Relaxed point defects in Au2Zn (I4/mmm)

Each is one defect in a periodic cell, named by the atoms that it adds and removes. Nearby atoms may have rearranged, and its site needn't be the most stable one. Unless it was free, the lattice is the bulk crystal's, which may come from another functional.

One Au vacancy (Au31Zn16), relaxed in r2SCAN:
47
Lattice="7.5319 -1.5064 5.372 3.0128 -9.0383 0 7.5319 4.5192 -5.372" pbc="T T T"
Zn 10.552 -4.517 -5.336
Au 9.046 0.01 -3.709
Au 9.079 -3.051 -3.621
Au 12.019 -3.05 -3.615
Au 6.065 3.044 -3.621
Au 9.009 3.055 -3.635
Au 4.498 -4.518 -1.666
Au 7.541 -4.527 -1.655
Au 4.507 -1.505 -1.659
Au 7.53 -1.528 -1.654
Au 7.536 1.522 -1.654
Au 13.551 -4.511 -1.634
Au 10.548 -1.518 -1.647
Au 13.571 -1.506 -1.633
Au 4.509 1.504 -1.637
Au 10.559 1.537 -1.623
Zn 9.09 -5.98 -0.085
Zn 11.985 -5.963 -0.086
Zn 9.097 -3.078 -0.086
Zn 12 -3.062 -0.073
Zn 3.012 -6.062 0.029
Zn 5.993 -6.039 0.011
Zn 15.123 -6.013 0.03
Zn 2.996 -2.996 0.009
Zn 6.008 -3.017 0.002
Zn 15.09 -3.026 0.028
Zn 2.979 0.008 0.026
Zn 6.032 -0.01 -0.002
Zn 9.034 0 -0.011
Zn 12.075 0.022 0.009
Zn 15.065 0.029 0.033
Au 7.538 -7.519 1.637
Au 10.546 -7.528 1.638
Au 13.557 -7.515 1.624
Au 7.527 -4.532 1.63
Au 10.534 -4.523 1.582
Au 13.55 -4.531 1.634
Au 7.556 -1.528 1.628
Au 10.556 -1.504 1.63
Au 13.549 -1.518 1.649
Au 4.506 -4.525 1.658
Au 4.509 -1.499 1.658
Au 9.054 -9.037 3.71
Au 12.049 -9.037 3.701
Au 9.04 -6.025 3.729
Au 6.038 -3.011 3.707
Au 9.038 -3.014 3.705

One Zn vacancy (Au32Zn15), relaxed in r2SCAN:
47
Lattice="7.5319 -1.5064 5.372 3.0128 -9.0383 0 7.5319 4.5192 -5.372" pbc="T T T"
Au 9.068 -3.061 -3.761
Au 12.003 -3.049 -3.785
Au 6.057 3.042 -3.788
Au 8.991 3.063 -3.767
Au 9.034 0 -3.711
Au 4.498 -4.503 -1.657
Au 7.539 -4.532 -1.671
Au 10.534 -4.519 -1.687
Au 13.535 -4.524 -1.682
Au 4.521 -1.496 -1.662
Au 10.562 -1.517 -1.682
Au 4.517 1.506 -1.659
Au 7.534 1.531 -1.68
Au 10.562 1.506 -1.666
Au 7.545 -1.506 -1.639
Au 13.569 -1.513 -1.649
Zn 2.994 -6.04 0.002
Zn 6.013 -6.023 0.001
Zn 9.031 -6.034 0.01
Zn 12.048 -6.035 -0.002
Zn 15.07 -6.013 -0.009
Zn 2.994 -2.979 0.011
Zn 6.024 -3.014 -0.002
Zn 9.038 -3.013 0
Zn 12.052 -3.011 0.002
Zn 15.083 -3.047 -0.011
Zn 3.007 -0.012 0.009
Zn 6.029 0.009 0.002
Zn 9.046 0.009 -0.01
Zn 12.063 -0.002 -0.001
Zn 15.083 0.014 -0.002
Au 4.507 -4.513 1.649
Au 10.532 -4.52 1.639
Au 10.542 -7.556 1.68
Au 7.514 -7.531 1.666
Au 13.56 -7.532 1.659
Au 7.515 -4.508 1.682
Au 13.555 -4.529 1.662
Au 4.542 -1.501 1.682
Au 7.543 -1.507 1.687
Au 10.538 -1.494 1.671
Au 13.578 -1.522 1.657
Au 9.043 -6.026 3.711
Au 9.086 -9.089 3.767
Au 12.02 -9.068 3.788
Au 6.074 -2.976 3.785
Au 9.009 -2.965 3.761
